Relaxed structures: amorphous SiO2/HfO2 with an oxide layer of 50% Th and 50% Ti

Each slab has the added oxide between SiO2 below and HfO2 above. Learned potentials melted, quenched and relaxed it. DFT then relaxed only its middle, for up to 12 steps.

A slab (Hf24O112Si24Th4Ti4), relaxed in r2SCAN:
168
Lattice="10.5 0 0 0 10.5 0 0 0 30" pbc="T T F"
O 3.506 0.895 5.488
O 6.03 0.002 5.615
O 0.724 1.404 5.638
O 8.492 1.073 5.716
O 3.828 8.836 5.927
Si 4.524 10.298 6.151
Si 2.151 1.126 6.371
Si 9.848 1.529 6.495
O 7.426 4.479 6.544
O 1.508 7.546 6.488
Si 7.138 0.727 6.561
O 4.62 3.964 6.6
O 1.972 4.996 6.697
O 9.909 5.659 6.778
O 9.697 3.078 6.902
Si 2.565 8.672 6.971
O 6.497 2.115 7.131
O 1.912 10.171 7.093
Si 6.124 3.7 7.203
Si 8.919 4.444 7.25
Si 0.924 6.165 7.162
O 2.488 2.455 7.267
Si 3.104 3.962 7.267
O 7.571 10.186 7.744
O 4.598 0.019 7.789
O 9.974 0.565 7.808
O 3.237 8.404 8.445
Si 8.942 10.105 8.626
O 6.092 4.233 8.746
O 3.309 4.565 8.732
O 0.801 6.593 8.731
O 8.658 4.427 8.868
O 9.435 8.549 8.861
Si 4.135 9.627 9.074
Si 4.723 4.719 9.547
O 7.188 6.618 9.586
Si 10.339 7.467 9.729
O 5.378 8.827 9.839
O 4.697 6.293 9.866
O 8.616 0.327 10.008
O 3.504 0.168 10.104
Si 8.218 5.431 10.078
Si 5.88 7.299 10.266
O 9.485 6.343 10.529
O 4.72 3.86 10.908
O 0.588 8.327 10.883
O 7.663 4.526 11.313
O 1.242 0.32 11.359
Si 2.779 0.802 11.418
O 2.66 2.424 11.376
Si 8.418 0.56 11.58
O 8.662 2.124 11.899
Si 3.449 3.738 11.911
O 6.104 7.39 11.854
O 2.819 5.257 12.023
Si 0.47 9.537 11.97
O 6.941 0.192 12.086
O 9.451 10.017 12.289
Si 7.888 3.419 12.502
O 3.601 0.204 12.698
Th 5.616 9.229 12.934
O 6.625 2.989 13.426
O 3.822 3.486 13.446
O 1.164 9.159 13.363
O 8.953 4.123 13.511
Ti 3.264 6.217 13.545
O 3.692 7.961 13.494
O 1.735 6.364 14.484
O 4.635 5.711 14.706
O 7.232 8.507 14.732
Th 2.602 9.757 14.835
O 0.459 3.147 14.876
Th 5.048 2.643 14.974
Si 9.575 3.977 14.965
O 4.983 10.101 15.035
O 2.818 1.639 15.069
O 9.849 5.565 15.358
Ti 8.408 7.34 15.44
O 10.231 7.959 15.463
Si 0.624 6.586 15.625
O 0.638 0.602 15.689
Si 1.372 2.071 15.683
O 7.157 5.862 15.729
Si 5.508 5.889 16.047
O 8.527 3.433 16.102
O 8.675 10.315 16.543
O 5.542 4.38 16.71
Th 6.567 9.741 16.734
O 5.497 1.474 16.916
O 1.291 6.375 17.049
O 5.114 7.172 16.954
O 1.651 9.074 16.951
Ti 10.386 9.949 17.009
O 1.612 2.628 17.14
O 8.207 7.765 17.114
Ti 7.63 4.587 17.285
O 9.057 5.234 18.137
O 10.397 0.659 18.501
Hf 1.731 7.601 18.548
O 10.255 8.654 18.614
O 3.39 0.863 18.742
O 7.107 3.314 18.66
O 6.806 5.999 18.71
O 7.064 0.726 18.757
O 3.578 3.338 18.841
O 6.681 8.632 18.844
O 3.58 8.677 18.759
Hf 5.142 1.931 18.876
Hf 1.791 2.208 19.036
O 10.378 3.108 19.045
Hf 8.758 7.145 19.079
Hf 5.068 7.253 19.134
Hf 8.728 1.932 19.177
O 3.166 6.214 19.205
O 0.31 6.413 19.613
Hf 3.583 4.628 20.342
Hf 6.896 4.673 20.336
Hf 10.24 4.663 20.305
Hf 10.474 9.896 20.313
Hf 3.397 9.984 20.283
O 5.197 0.577 20.443
Hf 6.914 9.919 20.369
O 1.584 0.691 20.499
O 8.774 0.579 20.621
O 5.226 5.839 20.632
O 1.664 8.62 20.636
O 5.268 3.284 20.718
O 1.706 3.681 20.688
O 8.539 5.826 20.675
O 8.667 8.531 20.717
O 8.558 3.264 20.779
O 5.139 8.559 20.825
O 3.404 4.469 22.436
O 6.909 4.467 22.432
O 10.419 4.468 22.436
O 3.413 9.717 22.444
O 6.917 9.718 22.445
O 10.418 9.719 22.44
O 3.416 1.941 22.637
O 6.92 1.942 22.634
O 10.418 1.942 22.639
O 3.412 7.192 22.637
O 6.913 7.192 22.628
O 10.412 7.193 22.631
Hf 1.667 3.059 22.924
Hf 5.166 3.058 22.918
Hf 8.67 3.056 22.921
Hf 1.662 8.309 22.925
Hf 5.164 8.309 22.928
Hf 8.664 8.309 22.924
Hf 3.417 0.472 24.027
Hf 6.919 0.475 24.027
Hf 10.418 0.47 24.028
Hf 3.41 5.72 24.021
Hf 6.911 5.722 24.017
Hf 10.412 5.723 24.021
O 5.17 1.621 24.447
O 1.663 4.429 24.398
O 5.159 4.429 24.387
O 8.663 4.431 24.388
O 5.164 6.869 24.449
O 8.66 6.871 24.448
O 1.665 9.678 24.399
O 5.166 9.679 24.401
O 8.671 9.679 24.398
O 1.669 1.621 24.455
O 8.668 1.622 24.454
O 1.659 6.872 24.451

A slab (Hf24O112Si24Th4Ti4), relaxed in r2SCAN:
168
Lattice="10.5 0 0 0 10.5 0 0 0 29" pbc="T T F"
O 4.682 3.587 5.193
O 3.889 1.062 5.277
O 7.399 4.626 5.305
O 5.248 6.187 5.27
O 4.439 8.883 5.367
O 2.062 2.992 5.629
O 0.279 1.008 5.709
Si 5.783 4.693 5.688
Si 3.622 2.554 5.916
O 9.86 3.636 5.881
O 9.553 6.292 6.039
O 8.658 9.953 5.965
Si 5.192 7.603 6.065
Si 4.602 10.347 6.074
O 6.201 0.14 6.242
Si 0.587 2.57 6.201
Si 8.778 4.847 6.205
O 6.732 8.081 6.342
O 0.325 8.695 6.476
Si 10.162 10.208 6.507
Si 7.301 9.563 6.744
Si 10.303 7.266 7.13
O 5.727 4.439 7.28
O 4.367 7.405 7.435
O 3.867 2.398 7.535
O 4.069 10.345 7.619
O 1.017 6.368 7.746
O 0.714 2.523 7.817
O 8.222 4.952 7.752
O 10.142 0.188 8.061
O 7.586 9.566 8.347
Si 6.739 4.906 8.438
O 9.318 7.638 8.374
Si 4.22 1.172 8.561
Si 10.347 1.604 8.828
Si 4.479 6.776 8.908
O 3.178 5.765 9.123
O 5.961 6.152 9.111
Si 1.558 5.962 9.227
O 5.599 1.524 9.278
Si 8.545 8.644 9.342
O 9.323 2.75 9.398
O 6.847 3.77 9.57
O 3.16 1.03 9.739
O 0.79 4.619 9.759
O 4.249 7.925 10.031
O 0.635 1.253 10.184
O 1.165 7.202 10.203
O 7.578 7.847 10.341
O 9.759 9.174 10.338
Si 6.08 2.61 10.396
Si 9.935 3.933 10.363
Si 2.017 0.705 10.79
O 8.926 5.158 10.897
O 1.866 9.584 10.923
Si 0.632 8.525 10.96
O 7.049 1.74 11.343
O 5.034 3.401 11.341
Si 7.068 8.074 11.846
O 10.031 3.36 11.925
Ti 3.979 7.874 11.86
O 6.81 9.644 11.979
O 5.74 7.154 12.097
O 2.358 1.416 12.18
Si 9.065 4.595 12.464
O 3.393 6.354 12.526
O 0.476 8.154 12.524
Si 6.998 0.665 12.552
Th 5.152 4.921 12.936
O 8.568 0.767 13.047
O 8.06 7.486 12.967
O 4.1 9.286 13.003
O 7.646 4.339 13.221
O 5.835 0.896 13.625
O 9.912 5.486 13.554
Si 1.962 1.533 13.749
O 0.656 0.526 13.909
Hf 9.74 7.557 13.893
Si 9.592 0.418 14.216
O 1.554 3.002 14.226
Ti 4.5 10.214 14.517
O 3.206 1.004 14.653
O 3.896 4.256 14.68
O 9.22 9.376 14.731
O 6.024 5.774 15.029
Th 1.469 4.819 15.46
O 9.114 1.119 15.592
Th 8.088 4.814 15.633
O 6.339 9.877 15.569
O 3.603 9.011 15.672
O 9.91 6.816 15.766
O 9.999 3.804 15.881
O 6.32 3.474 16.105
Ti 4.851 4.84 16.131
Ti 7.917 10.035 16.17
O 3.269 6.093 16.271
Hf 3.207 7.914 17.203
O 1.673 3.43 17.398
O 8.215 8.659 17.442
O 1.238 8.535 17.516
Th 10.114 2.186 17.555
O 0.982 5.884 17.633
O 7.86 0.746 17.662
O 8.196 3.404 17.749
O 4.503 3.544 17.688
O 5.332 5.945 17.709
O 8.238 6.065 17.744
O 1.481 0.808 17.788
O 4.773 0.981 17.829
O 5.07 8.578 17.805
Hf 10.105 7.322 17.868
Hf 6.375 2.374 17.962
Hf 3.064 2.11 18.223
Hf 6.637 7.429 18.26
O 3.08 8.945 19.165
Hf 1.302 9.906 19.23
O 10.154 3.682 19.339
Hf 1.365 4.822 19.298
O 9.981 8.872 19.308
Hf 4.861 10.035 19.303
Hf 8.351 4.737 19.351
Hf 4.682 4.865 19.355
Hf 8.303 10.107 19.369
O 6.437 3.685 19.472
O 9.962 0.895 19.658
O 2.989 3.556 19.655
O 3.06 6.124 19.693
O 9.999 6.205 19.718
O 6.67 8.9 19.66
O 3.081 0.862 19.823
O 6.546 0.976 19.767
O 6.595 6.19 19.843
O 1.293 5.021 21.427
O 4.792 5.02 21.426
O 8.287 5.022 21.429
O 1.303 10.271 21.423
O 4.804 10.27 21.428
O 8.298 10.272 21.424
O 1.295 2.3 21.617
O 4.797 2.299 21.624
O 8.296 2.303 21.62
O 1.297 7.549 21.621
O 4.799 7.55 21.623
O 8.298 7.55 21.622
Hf 3.046 1.186 21.907
Hf 6.547 1.186 21.91
Hf 10.046 1.187 21.902
Hf 3.047 6.436 21.908
Hf 6.546 6.435 21.911
Hf 10.046 6.436 21.91
Hf 1.293 3.771 23.01
Hf 4.793 3.774 23.012
Hf 8.293 3.772 23.014
Hf 1.3 9.024 23.009
Hf 4.801 9.023 23.013
Hf 8.3 9.023 23.01
O 3.041 2.628 23.433
O 6.545 2.625 23.438
O 10.045 2.625 23.434
O 3.042 5.071 23.384
O 6.536 5.068 23.387
O 10.038 5.068 23.383
O 3.048 7.88 23.433
O 6.55 7.876 23.438
O 10.05 7.877 23.437
O 3.051 10.322 23.384
O 6.552 10.319 23.386
O 10.049 10.319 23.376

A slab (Hf24O112Si24Th4Ti4), relaxed in r2SCAN:
168
Lattice="10.5 0 0 0 10.5 0 0 0 29" pbc="T T F"
O 6.951 3.549 5.111
O 6.337 0.711 5.181
O 8.089 6.135 5.436
O 4.456 2.57 5.481
O 9.718 8.455 5.493
Si 6.037 2.273 5.622
O 1.895 8.942 5.645
O 7.079 8.586 5.663
O 0.237 0.528 5.788
Si 8.378 7.651 6.028
O 2.039 2.406 6.118
Si 7.242 4.876 6.083
Si 0.393 9.435 6.087
Si 6.135 9.835 6.102
O 3.613 6.975 6.172
O 4.548 9.423 6.152
O 5.799 5.492 6.477
Si 3.227 8.515 6.5
O 9.952 2.892 6.609
Si 0.662 1.818 6.694
Si 3.451 2.865 6.737
O 3.433 4.455 7.019
Si 4.321 5.8 7.043
O 6.229 2.314 7.22
O 8.01 4.345 7.428
O 8.595 7.397 7.616
O 6.647 10.227 7.599
O 0.296 9.447 7.7
Si 8.977 3.139 7.891
O 2.76 8.645 8.074
Si 6.831 1.205 8.22
O 3.767 2.085 8.154
O 0.946 1.65 8.305
O 8.358 1.677 8.322
O 4.397 6.359 8.539
Si 1.286 8.733 8.761
O 0.512 7.299 8.938
Si 9.371 7.505 9.05
O 9.828 3.429 9.247
O 5.96 1.345 9.554
Si 4.387 1.781 9.62
Si 0.427 2.282 9.714
O 9.284 8.938 9.889
O 8.739 6.342 9.977
Si 3.982 6.681 10.085
O 3.641 0.446 10.159
O 1.638 9.239 10.263
O 4.099 8.283 10.352
O 10.407 0.926 10.461
O 4.262 3.003 10.609
O 1.479 2.981 10.663
O 2.569 6.165 10.708
Si 3.21 9.561 10.774
O 5.115 5.893 10.935
Si 9.478 10.214 10.892
O 8.048 0.421 11.129
Si 8.536 5.957 11.531
O 6.277 9.204 11.815
O 7.317 4.977 11.904
Th 2.913 4.061 11.967
O 9.905 5.241 12.053
Si 5.804 5.439 12.327
O 8.262 7.386 12.305
O 2.996 9.591 12.366
O 10.033 9.619 12.377
Ti 7.063 0.24 12.601
Th 1.224 7.544 12.617
Si 6.859 8.076 12.827
O 4.951 4.317 13.037
O 6.105 1.737 13.126
O 5.931 6.82 13.225
O 2.838 6.334 13.441
O 1.21 3.966 13.599
Si 10.345 4.858 13.631
O 8.618 0.887 13.658
O 3.316 2.013 13.68
Si 9.964 10.45 13.86
O 0.893 0.73 13.959
O 7.093 9.185 14.019
O 0.122 6.342 14.149
Si 4.852 1.966 14.175
Hf 2.887 10.22 14.331
O 1.792 8.567 14.4
O 9.386 3.854 14.454
O 4.841 0.478 14.899
O 4.296 8.64 14.973
Ti 3.329 7.064 15.101
O 9.727 9.527 15.146
O 5.425 2.984 15.313
Th 7.816 2.533 15.385
Th 1.166 2.518 15.541
O 4.487 5.859 15.747
Hf 6 9.437 15.82
O 2.355 0.51 16.188
O 9.619 1.51 16.227
O 7.232 0.454 16.343
O 2.847 3.623 16.265
O 7.569 8.303 16.48
O 7.822 4.401 16.68
O 2.444 7.388 16.674
Hf 4.601 4.189 16.775
Hf 8.985 10.068 16.919
O 5.473 9.017 17.796
O 6.188 2.873 17.909
O 0.483 9.365 17.909
O 1.099 2.117 18.004
O 5.836 5.725 18.039
O 0.528 6.112 18.01
Hf 2.058 0.325 18.145
Hf 7.006 7.546 18.244
Ti 1.766 7.452 18.293
Ti 7.407 4.375 18.375
O 9.221 0.711 18.841
O 3.97 3.935 18.839
O 8.397 8.845 18.824
O 3.842 0.933 18.892
O 8.203 6.094 19.018
O 2.833 9.117 19.038
O 8.977 3.717 19.134
O 3.021 6.549 19.272
Hf 10.343 2.283 19.531
Hf 5.146 2.351 19.547
Hf 10.101 5.62 19.617
Hf 4.711 9.526 19.587
Hf 4.653 5.664 19.705
Hf 10.033 9.459 19.719
O 5.78 7.633 20.025
O 0.93 0.524 20.147
O 0.466 7.593 20.105
O 6.004 0.552 20.164
O 0.784 4.064 20.193
O 6.163 4.11 20.203
O 4.82 2.327 21.792
O 10.072 2.326 21.785
O 4.821 5.826 21.793
O 10.072 5.827 21.787
O 4.822 9.326 21.792
O 10.072 9.326 21.788
O 2.099 2.321 21.987
O 7.347 2.322 21.988
O 2.099 5.822 21.986
O 7.348 5.822 21.987
O 2.1 9.322 21.984
O 7.349 9.321 21.988
Hf 0.987 0.571 22.271
Hf 6.236 0.571 22.277
Hf 0.987 4.072 22.27
Hf 6.235 4.072 22.276
Hf 0.986 7.572 22.27
Hf 6.236 7.572 22.276
Hf 3.572 2.32 23.377
Hf 8.824 2.321 23.371
Hf 3.571 5.821 23.376
Hf 8.823 5.821 23.372
Hf 3.571 9.32 23.375
Hf 8.824 9.32 23.374
O 4.867 0.573 23.749
O 10.119 0.575 23.744
O 10.119 4.073 23.742
O 4.867 7.574 23.75
O 10.119 7.574 23.744
O 2.427 0.571 23.799
O 7.679 0.571 23.799
O 2.426 4.072 23.798
O 4.867 4.073 23.75
O 7.679 4.072 23.798
O 2.426 7.571 23.797
O 7.678 7.571 23.801

A slab (Hf24O112Si24Th4Ti4), relaxed in r2SCAN:
168
Lattice="10.5 0 0 0 10.5 0 0 0 30" pbc="T T F"
O 7.549 8.555 5.479
O 10.416 8.448 5.616
O 9.002 6.321 5.66
O 5.518 10.246 5.823
O 6.22 2.295 6.011
Si 8.935 7.883 6.02
O 3.552 1.296 6.12
O 8.865 1.651 6.204
O 2.268 9.375 6.232
O 0.997 1.225 6.349
O 2.024 6.709 6.273
O 0.493 4.634 6.419
Si 5.123 1.172 6.501
O 8.237 4.099 6.47
Si 1.264 8.144 6.519
Si 6.49 9.203 6.558
Si 7.66 2.62 6.723
Si 9.44 5.14 6.689
Si 2.34 0.419 6.755
Si 1.809 5.321 7.139
Si 10.136 1.412 7.174
O 3.163 4.462 7.441
O 5.609 8.139 7.413
O 8.773 8.165 7.628
O 7.305 10.165 7.606
O 9.89 0.076 8.052
O 5.156 1.197 8.139
O 0.75 8.021 8.069
O 10.246 2.674 8.202
O 9.471 5.821 8.166
O 7.465 2.416 8.327
Si 8.641 9.618 8.331
O 2.434 0.303 8.364
O 1.423 5.681 8.692
O 5.323 3.706 8.839
Si 4.047 4.688 8.833
O 4.529 6.225 8.845
Si 0.167 6.698 8.865
Si 5.025 7.752 8.889
Si 6.013 2.256 9.036
O 3.753 8.69 9.306
Si 2.848 9.986 9.7
Si 10.395 2.664 9.852
O 8.45 9.396 9.886
O 1.491 2.809 10.13
O 6.079 7.815 10.13
O 3.361 4.59 10.261
O 10.289 6.965 10.386
O 6.2 1.761 10.539
O 1.428 9.693 10.463
O 10.082 1.207 10.555
O 9.584 3.838 10.592
O 3.638 0.355 10.81
Si 2.4 3.67 11.127
Si 0.437 0.085 11.374
Si 8.431 9.277 11.472
Si 6.401 7.237 11.607
O 6.483 5.626 11.715
O 7.957 7.76 11.905
Si 6.606 1.25 12.018
O 3.359 2.782 12.044
O 1.469 4.668 12.035
Th 9.642 5.587 11.979
O 7.377 10.345 12.038
O 9.884 9.57 12.082
Ti 3.566 1.013 12.527
O 1.264 0.812 12.59
O 7.447 2.449 12.704
O 5.491 7.907 12.749
O 5.313 1.066 12.956
Ti 6.664 4.197 12.976
O 3.22 6.867 13.438
O 3.528 9.59 13.479
O 8.219 4.697 13.632
Ti 1.972 5.549 13.652
Si 4.208 8.114 13.712
O 0.343 6.165 13.778
Si 1.214 1.275 14.227
O 2.85 1.592 14.279
O 5.744 3.828 14.407
O 0.189 2.465 14.534
O 2.263 4.273 14.867
O 1.228 0.008 15.209
Th 8.165 2.635 15.334
O 4.492 8.22 15.324
Hf 3.19 10.135 15.522
O 8.784 0.72 16.059
Ti 0.766 3.916 16.128
Th 4.188 3.213 16.218
O 9.461 3.969 16.307
O 4.226 0.986 16.374
O 4.258 5.424 16.595
O 6.504 2.568 16.886
O 1.155 5.516 16.923
O 10.135 8.991 16.884
O 2.687 8.832 16.976
O 1.677 2.816 17.246
Hf 3.941 7.207 17.169
Si 9.011 10.072 17.165
O 7.549 9.474 17.556
O 9.733 0.286 18.57
O 4.505 3.249 18.593
Th 1.096 9.103 18.584
O 5.163 7.749 18.651
Hf 6.162 2.093 18.838
O 4.937 0.298 18.928
O 10.252 3.929 18.942
Hf 0.953 5.606 18.867
O 2.673 6.897 18.885
O 10.272 7.224 18.912
O 2.073 0.623 18.982
Hf 6.393 9.382 19.157
Hf 1.233 2.428 19.332
O 7.462 3.238 19.679
O 2.216 4.249 19.652
O 7.295 0.654 19.775
Hf 3.609 0.396 20.446
O 7.942 5.783 20.398
Hf 4.01 7.498 20.436
O 7.925 8.857 20.355
O 2.708 9.055 20.449
Hf 9.069 0.22 20.497
Hf 3.96 3.759 20.49
Hf 8.958 4.093 20.482
Hf 9.137 7.287 20.545
O 10.206 2.03 20.809
O 2.596 2.152 20.838
O 5.15 2.107 20.916
O 4.73 5.618 20.896
O 10.4 9.177 20.899
O 0.031 5.651 20.971
O 5.226 9.071 20.959
O 3.966 0.364 22.6
O 9.216 0.362 22.592
O 3.961 3.867 22.602
O 9.213 3.87 22.592
O 3.962 7.364 22.602
O 9.213 7.363 22.592
O 1.243 0.359 22.791
O 6.49 0.361 22.793
O 1.24 3.859 22.794
O 6.487 3.863 22.797
O 1.241 7.358 22.796
O 6.489 7.362 22.798
Hf 0.131 2.108 23.076
Hf 5.378 2.111 23.086
Hf 0.127 5.609 23.079
Hf 5.375 5.613 23.087
Hf 0.13 9.108 23.077
Hf 5.379 9.112 23.085
Hf 2.713 0.358 24.183
Hf 7.967 0.36 24.178
Hf 2.711 3.858 24.186
Hf 7.965 3.862 24.18
Hf 2.712 7.358 24.186
Hf 7.966 7.36 24.181
O 9.26 2.114 24.546
O 9.261 9.11 24.548
O 1.566 2.107 24.607
O 4.008 2.112 24.557
O 6.821 2.111 24.607
O 1.565 5.606 24.609
O 4.006 5.613 24.56
O 6.819 5.612 24.61
O 9.259 5.614 24.553
O 1.566 9.11 24.608
O 4.008 9.111 24.557
O 6.82 9.113 24.608

A slab (Hf24O112Si24Th4Ti4), relaxed in r2SCAN:
168
Lattice="10.5 0 0 0 10.5 0 0 0 29" pbc="T T F"
O 5.884 4.93 5.133
O 6.747 2.186 5.219
O 7.482 9.965 5.285
O 4.007 6.961 5.418
O 6.456 7.503 5.431
O 4.28 2.982 5.582
O 2.08 8.963 5.625
O 2.395 1.121 5.701
Si 5.82 3.424 5.789
O 1.711 3.65 5.785
O 1.597 6.34 5.755
Si 5.43 6.338 5.861
Si 7.099 0.85 6.086
Si 2.645 7.499 6.107
O 8.898 7.745 6.144
Si 7.484 8.54 6.097
Si 2.865 2.581 6.222
O 9.919 5.189 6.205
Si 1.023 4.974 6.396
Si 1.762 10.338 6.456
O 0.201 0.15 6.785
O 5.765 0.5 6.985
Si 9.241 6.435 7.034
O 8.332 1.097 7.106
O 6.34 3.605 7.33
O 5.428 6.012 7.476
O 7.07 8.876 7.645
O 7.943 5.783 7.725
O 2.886 7.628 7.712
O 3.097 2.569 7.821
Si 9.657 0.679 7.916
O 2.472 10.2 7.9
O 1.308 4.886 7.998
Si 6.574 5.019 8.113
O 10.321 6.966 8.155
Si 6.027 9.979 8.236
Si 3.154 8.936 8.633
O 10.076 2.051 8.71
O 4.735 9.194 8.764
O 9.5 9.976 8.977
Si 0.504 5.769 9.068
O 6.66 0.372 9.448
Si 2.984 2.768 9.425
O 9.94 4.668 9.648
O 6.397 4.956 9.716
Si 10.437 3.127 9.849
O 3.992 3.962 9.829
O 1.532 3.119 10.023
O 2.547 8.706 10.102
O 1.563 6.247 10.156
O 3.402 1.428 10.264
Si 9.456 9.297 10.45
O 6.064 2.627 10.749
Si 5.378 4.092 10.651
O 0.032 8.141 10.729
O 7.983 8.707 10.727
Si 6.447 1.068 10.89
Si 1.571 7.686 10.906
O 9.721 2.657 11.21
O 10.008 10.456 11.477
O 5.248 0.279 11.655
Si 3.809 1.031 11.785
O 7.747 1.072 11.857
Si 9.345 1.306 11.99
O 5.06 4.68 12.138
O 5.175 7.491 12.125
Ti 6.905 7.94 12.053
O 2.063 7.427 12.4
O 2.681 0.091 12.475
O 7.764 6.442 12.688
O 4.013 2.269 12.806
O 7.029 9.149 13.351
O 9.782 1.657 13.528
Th 3.755 6.681 13.602
Ti 5.084 3.478 13.674
O 6.939 3.553 13.744
Si 2.494 10.056 13.978
O 9.596 4.808 14.347
Ti 8.454 6.297 14.322
O 9.188 8.002 14.307
O 0.969 9.64 14.348
Hf 8.621 3.011 14.448
O 3.484 8.841 14.361
O 4.094 4.582 14.684
Hf 7.963 9.645 14.984
O 7.818 1.152 15.131
O 2.806 0.586 15.226
O 1.466 6.42 15.211
O 6.936 6.063 15.358
O 5.277 2.371 15.461
O 1.526 3.202 15.598
Hf 0.348 8.104 15.6
O 4.659 7.249 15.906
Th 0.568 1.119 16.041
Hf 0.548 4.868 16.124
O 6.28 9.804 16.053
O 9.613 9.704 16.192
O 9.455 3.108 16.311
O 9.554 6.604 16.316
Ti 6.315 1.186 16.355
Si 5.852 6.36 16.54
Th 3.93 9.374 16.695
Th 3.635 3.222 16.949
O 1.66 8.683 17.192
O 5.243 5.066 17.315
O 2.092 4.749 17.6
O 6.735 7.317 17.612
O 4.96 0.87 17.672
O 2.166 1.475 17.673
O 7.359 1.743 17.765
O 10.101 1.236 18.129
O 7.68 4.702 18.107
O 10.148 4.961 18.148
Hf 8.693 6.505 18.194
Hf 8.91 3.055 18.373
O 4.225 8.746 18.725
O 10.06 7.762 18.924
O 4.949 3.092 19.075
Hf 1.392 8.258 19.239
Hf 1.116 1.447 19.425
Hf 6.132 1.38 19.39
Hf 6.036 4.757 19.371
Hf 1.21 4.675 19.459
Hf 5.912 8.044 19.509
O 10.323 3.102 19.788
O 4.972 6.344 19.766
O 6.831 10.003 19.782
O 2.33 3.061 19.904
O 2.039 6.498 19.897
O 7.576 6.603 19.938
O 1.875 10.092 19.895
O 7.455 2.925 19.951
O 0.975 1.287 21.568
O 6.226 1.284 21.57
O 0.971 4.774 21.578
O 6.222 4.774 21.572
O 0.973 8.273 21.568
O 6.224 8.274 21.566
O 3.499 1.277 21.759
O 8.749 1.28 21.766
O 3.496 4.773 21.772
O 8.747 4.777 21.775
O 3.495 8.271 21.756
O 8.746 8.278 21.763
Hf 2.384 10.024 22.045
Hf 2.379 3.024 22.058
Hf 7.631 3.028 22.06
Hf 2.379 6.521 22.057
Hf 7.631 6.526 22.055
Hf 7.634 10.028 22.053
Hf 4.965 1.274 23.149
Hf 4.964 8.271 23.145
Hf 10.219 1.278 23.153
Hf 4.967 4.772 23.155
Hf 10.215 4.776 23.161
Hf 10.215 8.277 23.15
O 1.007 3.024 23.532
O 6.255 3.026 23.529
O 1.006 6.529 23.529
O 6.255 6.525 23.521
O 1.007 10.028 23.512
O 6.255 10.025 23.517
O 3.816 3.02 23.584
O 9.067 3.026 23.589
O 3.817 6.527 23.581
O 9.066 6.532 23.583
O 3.816 10.022 23.57
O 9.068 10.027 23.581
